Relaxed structures from a DFT study of CH3O adsorbed on Si-terminated MnP-type RhSi(011) (axes b < a < c)

They can include metastable forms and reference structures, such as a clean host or a free molecule. Learned potentials proposed many of the starting structures, and made any amorphous part.

A slab (CH3ORh48Si48), relaxed in rev-vdW-DF2 with the first 48 atoms held:
101
Lattice="13.2151 0 0 -5.5688 11.9845 0 0 0 25" pbc="T T F"
Si 12.645 1.027 6
Si 5.431 1.414 6
Si 7.949 4.023 6
Si 0.735 4.41 6
Si 3.253 7.019 6
Si 9.255 7.406 6
Si -1.443 10.016 6
Si 4.559 10.403 6
Rh 10.353 0.718 6.726
Rh 1.421 2.201 6.726
Rh 5.657 3.714 6.726
Rh 9.94 5.197 6.726
Rh 0.961 6.71 6.726
Rh 5.244 8.194 6.726
Rh -3.735 9.707 6.726
Rh 0.548 11.19 6.726
Rh 3.475 0.243 6.992
Rh 7.711 1.756 6.992
Rh -1.221 3.239 6.992
Rh 3.015 4.752 6.992
Rh 7.298 6.235 6.992
Rh -1.681 7.748 6.992
Rh 2.602 9.231 6.992
Rh 6.838 10.744 6.992
Si 3.701 2.543 7.718
Si 9.702 2.93 7.718
Si -0.995 5.539 7.718
Si 5.006 5.926 7.718
Si 7.524 8.535 7.718
Si 0.31 8.922 7.718
Si 2.828 11.531 7.718
Si -4.386 11.918 7.718
Si 0.161 2.173 8.795
Si 6.162 2.559 8.795
Si 8.68 5.169 8.795
Si 1.466 5.556 8.795
Si 3.984 8.165 8.795
Si -3.23 8.552 8.795
Si -0.712 11.161 8.795
Si 5.289 11.548 8.795
Rh 6.848 0.35 9.521
Rh 11.084 1.863 9.521
Rh 2.152 3.346 9.521
Rh 6.388 4.859 9.521
Rh -2.544 6.343 9.521
Rh 1.692 7.856 9.521
Rh 5.975 9.339 9.521
Rh -3.004 10.852 9.521
Rh 4.226 1.394 9.711
Rh 8.44 2.92 9.73
Rh -0.471 4.391 9.731
Rh 3.745 5.915 9.731
Rh 8.046 7.385 9.727
Rh -0.953 8.917 9.728
Rh 3.351 10.383 9.731
Rh 7.563 11.909 9.723
Si 9.123 0.709 10.479
Si 1.931 1.078 10.466
Si 4.428 3.699 10.484
Si 10.448 4.078 10.48
Si -0.267 6.705 10.475
Si 5.751 7.077 10.489
Si 8.259 9.707 10.482
Si 1.053 10.072 10.478
Si 5.611 0.471 11.658
Si 11.706 0.785 11.661
Si 0.924 3.453 11.673
Si 7.008 3.795 11.666
Si 9.434 6.449 11.661
Si 2.322 6.785 11.666
Si 4.754 9.457 11.669
Si -2.43 9.809 11.708
Rh 3.318 0.178 12.204
Rh -1.682 7.577 12.245
Rh 6.856 10.561 12.241
Rh 7.711 1.583 12.261
Rh -1.381 3.164 12.254
Rh 3.013 4.57 12.261
Rh 7.131 6.16 12.265
Rh 2.442 9.161 12.253
Rh 0.711 1.146 12.463
Rh 5.017 2.646 12.507
Rh 9.238 4.165 12.503
Rh 0.321 5.638 12.492
Rh 4.544 7.172 12.51
Rh 8.838 8.616 12.453
Rh -0.166 10.158 12.494
Rh 4.142 11.63 12.498
Si 9.94 1.95 13.039
Si 2.706 2.311 13.048
Si 5.236 4.95 13.048
Si -1.979 5.346 13.036
Si 0.542 7.948 13.028
Si 1.832 11.334 13.037
Si 6.553 8.354 13.062
Si -4.158 10.942 13.29
O -3.998 10.758 14.927
H -2.001 10.656 15.524
H 2.845 0.308 15.571
C -2.923 11.221 15.742
H -3.21 11.066 16.79

A slab (CH3ORh48Si48), relaxed in rev-vdW-DF2 with the first 48 atoms held:
101
Lattice="13.2151 0 0 -5.5688 11.9845 0 0 0 25" pbc="T T F"
Si 12.645 1.027 6
Si 5.431 1.414 6
Si 7.949 4.023 6
Si 0.735 4.41 6
Si 3.253 7.019 6
Si 9.255 7.406 6
Si -1.443 10.016 6
Si 4.559 10.403 6
Rh 10.353 0.718 6.726
Rh 1.421 2.201 6.726
Rh 5.657 3.714 6.726
Rh 9.94 5.197 6.726
Rh 0.961 6.71 6.726
Rh 5.244 8.194 6.726
Rh -3.735 9.707 6.726
Rh 0.548 11.19 6.726
Rh 3.475 0.243 6.992
Rh 7.711 1.756 6.992
Rh -1.221 3.239 6.992
Rh 3.015 4.752 6.992
Rh 7.298 6.235 6.992
Rh -1.681 7.748 6.992
Rh 2.602 9.231 6.992
Rh 6.838 10.744 6.992
Si 3.701 2.543 7.718
Si 9.702 2.93 7.718
Si -0.995 5.539 7.718
Si 5.006 5.926 7.718
Si 7.524 8.535 7.718
Si 0.31 8.922 7.718
Si 2.828 11.531 7.718
Si -4.386 11.918 7.718
Si 0.161 2.173 8.795
Si 6.162 2.559 8.795
Si 8.68 5.169 8.795
Si 1.466 5.556 8.795
Si 3.984 8.165 8.795
Si -3.23 8.552 8.795
Si -0.712 11.161 8.795
Si 5.289 11.548 8.795
Rh 6.848 0.35 9.521
Rh 11.084 1.863 9.521
Rh 2.152 3.346 9.521
Rh 6.388 4.859 9.521
Rh -2.544 6.343 9.521
Rh 1.692 7.856 9.521
Rh 5.975 9.339 9.521
Rh -3.004 10.852 9.521
Rh 4.225 1.395 9.731
Rh 8.441 2.918 9.732
Rh -0.472 4.39 9.726
Rh 3.742 5.921 9.729
Rh 8.048 7.387 9.731
Rh -0.956 8.912 9.722
Rh 3.353 10.383 9.713
Rh 7.567 11.908 9.73
Si 9.123 0.703 10.486
Si 1.929 1.082 10.48
Si 4.428 3.708 10.476
Si 10.448 4.082 10.486
Si -0.262 6.711 10.482
Si 5.751 7.076 10.476
Si 8.251 9.697 10.481
Si 1.057 10.068 10.467
Si 5.622 0.457 11.674
Si 11.704 0.799 11.667
Si 0.917 3.456 11.66
Si 7.018 3.789 11.666
Si 9.451 6.463 11.669
Si 2.269 6.815 11.706
Si 4.741 9.462 11.657
Si -2.381 9.774 11.662
Rh -1.665 7.564 12.242
Rh 2.448 9.17 12.203
Rh 3.316 0.168 12.253
Rh 7.709 1.574 12.264
Rh -1.385 3.167 12.261
Rh 3.012 4.582 12.251
Rh 7.14 6.165 12.252
Rh 6.84 10.572 12.262
Rh 0.72 1.17 12.502
Rh 5.016 2.643 12.493
Rh 9.24 4.175 12.508
Rh 0.322 5.626 12.456
Rh 4.533 7.161 12.487
Rh 8.839 8.636 12.501
Rh -0.16 10.133 12.464
Rh 4.145 11.636 12.51
Si 9.934 1.956 13.047
Si 2.717 2.35 13.036
Si 5.239 4.953 13.028
Si 6.529 8.338 13.034
Si -4.146 10.941 13.041
Si -1.968 5.357 13.058
Si 1.834 11.299 13.055
Si 0.545 7.951 13.293
O 0.794 7.935 14.929
H 1.281 6.003 15.559
H -0.445 6.455 15.745
C 0.592 6.827 15.807
H 0.79 7.173 16.829

A slab (CH3ORh48Si48), relaxed in rev-vdW-DF2 with the first 48 atoms held:
101
Lattice="13.2151 0 0 -5.5688 11.9845 0 0 0 25" pbc="T T F"
Si 12.645 1.027 6
Si 5.431 1.414 6
Si 7.949 4.023 6
Si 0.735 4.41 6
Si 3.253 7.019 6
Si 9.255 7.406 6
Si -1.443 10.016 6
Si 4.559 10.403 6
Rh 10.353 0.718 6.726
Rh 1.421 2.201 6.726
Rh 5.657 3.714 6.726
Rh 9.94 5.197 6.726
Rh 0.961 6.71 6.726
Rh 5.244 8.194 6.726
Rh -3.735 9.707 6.726
Rh 0.548 11.19 6.726
Rh 3.475 0.243 6.992
Rh 7.711 1.756 6.992
Rh -1.221 3.239 6.992
Rh 3.015 4.752 6.992
Rh 7.298 6.235 6.992
Rh -1.681 7.748 6.992
Rh 2.602 9.231 6.992
Rh 6.838 10.744 6.992
Si 3.701 2.543 7.718
Si 9.702 2.93 7.718
Si -0.995 5.539 7.718
Si 5.006 5.926 7.718
Si 7.524 8.535 7.718
Si 0.31 8.922 7.718
Si 2.828 11.531 7.718
Si -4.386 11.918 7.718
Si 0.161 2.173 8.795
Si 6.162 2.559 8.795
Si 8.68 5.169 8.795
Si 1.466 5.556 8.795
Si 3.984 8.165 8.795
Si -3.23 8.552 8.795
Si -0.712 11.161 8.795
Si 5.289 11.548 8.795
Rh 6.848 0.35 9.521
Rh 11.084 1.863 9.521
Rh 2.152 3.346 9.521
Rh 6.388 4.859 9.521
Rh -2.544 6.343 9.521
Rh 1.692 7.856 9.521
Rh 5.975 9.339 9.521
Rh -3.004 10.852 9.521
Rh 4.225 1.395 9.731
Rh 8.441 2.918 9.732
Rh -0.472 4.389 9.726
Rh 3.742 5.921 9.729
Rh 8.048 7.387 9.731
Rh -0.956 8.912 9.722
Rh 3.353 10.383 9.713
Rh 7.567 11.908 9.73
Si 9.123 0.704 10.486
Si 1.929 1.082 10.48
Si 4.428 3.708 10.476
Si 10.448 4.082 10.486
Si -0.262 6.711 10.481
Si 5.751 7.076 10.476
Si 8.251 9.697 10.48
Si 1.057 10.067 10.468
Si 5.622 0.457 11.674
Si 11.704 0.799 11.667
Si 0.917 3.455 11.66
Si 7.018 3.789 11.666
Si 9.45 6.463 11.669
Si 2.269 6.815 11.706
Si 4.741 9.462 11.658
Si -2.381 9.774 11.662
Rh -1.665 7.564 12.242
Rh 2.448 9.17 12.203
Rh 3.316 0.168 12.253
Rh 7.709 1.574 12.264
Rh -1.386 3.167 12.261
Rh 3.012 4.582 12.251
Rh 7.14 6.165 12.252
Rh 6.84 10.572 12.262
Rh 0.72 1.17 12.502
Rh 5.016 2.643 12.493
Rh 9.239 4.175 12.507
Rh 0.322 5.625 12.455
Rh 4.533 7.161 12.488
Rh 8.839 8.636 12.5
Rh -0.161 10.133 12.465
Rh 4.145 11.636 12.51
Si 9.934 1.956 13.047
Si 2.717 2.35 13.036
Si 5.239 4.953 13.028
Si 6.529 8.338 13.034
Si -4.146 10.941 13.04
Si -1.968 5.358 13.058
Si 1.834 11.299 13.055
Si 0.544 7.951 13.293
O 0.794 7.932 14.928
H 1.262 5.987 15.537
H -0.453 6.467 15.756
C 0.59 6.821 15.802
H 0.812 7.158 16.823

A slab (CH3ORh48Si48), relaxed in rev-vdW-DF2 with the first 48 atoms held:
101
Lattice="13.2151 0 0 -5.5688 11.9845 0 0 0 25" pbc="T T F"
Si 12.645 1.027 6
Si 5.431 1.414 6
Si 7.949 4.023 6
Si 0.735 4.41 6
Si 3.253 7.019 6
Si 9.255 7.406 6
Si -1.443 10.016 6
Si 4.559 10.403 6
Rh 10.353 0.718 6.726
Rh 1.421 2.201 6.726
Rh 5.657 3.714 6.726
Rh 9.94 5.197 6.726
Rh 0.961 6.71 6.726
Rh 5.244 8.194 6.726
Rh -3.735 9.707 6.726
Rh 0.548 11.19 6.726
Rh 3.475 0.243 6.992
Rh 7.711 1.756 6.992
Rh -1.221 3.239 6.992
Rh 3.015 4.752 6.992
Rh 7.298 6.235 6.992
Rh -1.681 7.748 6.992
Rh 2.602 9.231 6.992
Rh 6.838 10.744 6.992
Si 3.701 2.543 7.718
Si 9.702 2.93 7.718
Si -0.995 5.539 7.718
Si 5.006 5.926 7.718
Si 7.524 8.535 7.718
Si 0.31 8.922 7.718
Si 2.828 11.531 7.718
Si -4.386 11.918 7.718
Si 0.161 2.173 8.795
Si 6.162 2.559 8.795
Si 8.68 5.169 8.795
Si 1.466 5.556 8.795
Si 3.984 8.165 8.795
Si -3.23 8.552 8.795
Si -0.712 11.161 8.795
Si 5.289 11.548 8.795
Rh 6.848 0.35 9.521
Rh 11.084 1.863 9.521
Rh 2.152 3.346 9.521
Rh 6.388 4.859 9.521
Rh -2.544 6.343 9.521
Rh 1.692 7.856 9.521
Rh 5.975 9.339 9.521
Rh -3.004 10.852 9.521
Rh 4.224 1.394 9.73
Rh 8.439 2.919 9.727
Rh -0.47 4.387 9.723
Rh 3.744 5.917 9.731
Rh 8.052 7.387 9.728
Rh -0.953 8.914 9.711
Rh 3.349 10.383 9.731
Rh 7.568 11.909 9.731
Si 9.127 0.708 10.489
Si 1.93 1.082 10.479
Si 4.427 3.703 10.48
Si 10.456 4.09 10.482
Si -0.272 6.7 10.466
Si 5.756 7.077 10.475
Si 8.254 9.694 10.478
Si 1.053 10.069 10.484
Si 5.62 0.464 11.666
Si 11.705 0.806 11.669
Si 0.911 3.457 11.662
Si 7.005 3.783 11.661
Si 9.483 6.424 11.707
Si 2.305 6.787 11.673
Si 4.738 9.46 11.666
Si -2.374 9.782 11.658
Rh -1.395 3.178 12.241
Rh 7.143 6.161 12.245
Rh -1.673 7.579 12.204
Rh 3.318 0.17 12.261
Rh 7.713 1.573 12.265
Rh 3.014 4.575 12.254
Rh 2.438 9.152 12.261
Rh 6.842 10.57 12.253
Rh 0.719 1.167 12.498
Rh 5.016 2.642 12.503
Rh 9.221 4.155 12.452
Rh 0.302 5.622 12.464
Rh 4.541 7.161 12.492
Rh 8.845 8.624 12.494
Rh -0.152 10.159 12.507
Rh 4.152 11.637 12.51
Si 2.712 2.346 13.039
Si 5.246 4.952 13.036
Si 0.518 7.923 13.049
Si 6.543 8.335 13.027
Si -4.146 10.931 13.036
Si 1.846 11.328 13.048
Si 9.946 1.973 13.062
Si -1.978 5.335 13.289
O -2.219 5.407 14.925
H -3.19 7.163 15.499
H -1.403 7.228 15.565
C -2.281 6.582 15.731
H -2.308 6.264 16.781

A slab (CH3ORh48Si48), relaxed in rev-vdW-DF2 with the first 48 atoms held:
101
Lattice="13.2151 0 0 -5.5688 11.9845 0 0 0 25" pbc="T T F"
Si 12.645 1.027 6
Si 5.431 1.414 6
Si 7.949 4.023 6
Si 0.735 4.41 6
Si 3.253 7.019 6
Si 9.255 7.406 6
Si -1.443 10.016 6
Si 4.559 10.403 6
Rh 10.353 0.718 6.726
Rh 1.421 2.201 6.726
Rh 5.657 3.714 6.726
Rh 9.94 5.197 6.726
Rh 0.961 6.71 6.726
Rh 5.244 8.194 6.726
Rh -3.735 9.707 6.726
Rh 0.548 11.19 6.726
Rh 3.475 0.243 6.992
Rh 7.711 1.756 6.992
Rh -1.221 3.239 6.992
Rh 3.015 4.752 6.992
Rh 7.298 6.235 6.992
Rh -1.681 7.748 6.992
Rh 2.602 9.231 6.992
Rh 6.838 10.744 6.992
Si 3.701 2.543 7.718
Si 9.702 2.93 7.718
Si -0.995 5.539 7.718
Si 5.006 5.926 7.718
Si 7.524 8.535 7.718
Si 0.31 8.922 7.718
Si 2.828 11.531 7.718
Si -4.386 11.918 7.718
Si 0.161 2.173 8.795
Si 6.162 2.559 8.795
Si 8.68 5.169 8.795
Si 1.466 5.556 8.795
Si 3.984 8.165 8.795
Si -3.23 8.552 8.795
Si -0.712 11.161 8.795
Si 5.289 11.548 8.795
Rh 6.848 0.35 9.521
Rh 11.084 1.863 9.521
Rh 2.152 3.346 9.521
Rh 6.388 4.859 9.521
Rh -2.544 6.343 9.521
Rh 1.692 7.856 9.521
Rh 5.975 9.339 9.521
Rh -3.004 10.852 9.521
Rh 4.224 1.393 9.726
Rh 8.438 2.925 9.729
Rh -0.471 4.391 9.731
Rh 3.74 5.916 9.722
Rh 8.049 7.387 9.713
Rh -0.952 8.912 9.73
Rh 3.352 10.383 9.731
Rh 7.569 11.907 9.732
Si 9.124 0.712 10.476
Si 1.928 1.086 10.486
Si 4.434 3.715 10.481
Si 10.447 4.08 10.476
Si -0.269 6.701 10.481
Si 5.753 7.071 10.467
Si 8.251 9.692 10.486
Si 1.056 10.07 10.48
Si 5.613 0.46 11.66
Si 11.714 0.793 11.666
Si 0.931 3.466 11.669
Si 6.965 3.819 11.707
Si 9.437 6.466 11.657
Si 2.315 6.778 11.662
Si 4.749 9.446 11.674
Si -2.384 9.787 11.667
Rh 3.031 4.568 12.242
Rh 7.144 6.174 12.203
Rh 3.31 0.171 12.261
Rh 7.708 1.586 12.251
Rh -1.379 3.169 12.253
Rh -1.679 7.576 12.262
Rh 2.444 9.156 12.253
Rh 6.836 10.562 12.264
Rh 0.72 1.179 12.507
Rh 5.018 2.63 12.456
Rh 9.229 4.165 12.487
Rh 0.32 5.64 12.501
Rh 4.535 7.137 12.464
Rh 8.841 8.64 12.51
Rh -0.153 10.159 12.502
Rh 4.144 11.631 12.493
Si 9.935 1.957 13.028
Si -1.99 5.342 13.034
Si 0.55 7.944 13.041
Si -4.154 10.944 13.047
Si 1.844 11.339 13.036
Si 2.728 2.361 13.058
Si 6.53 8.303 13.056
Si 5.24 4.955 13.293
O 5.49 4.937 14.929
H 5.924 2.981 15.528
H 4.225 3.5 15.777
C 5.277 3.83 15.805
H 5.524 4.16 16.822
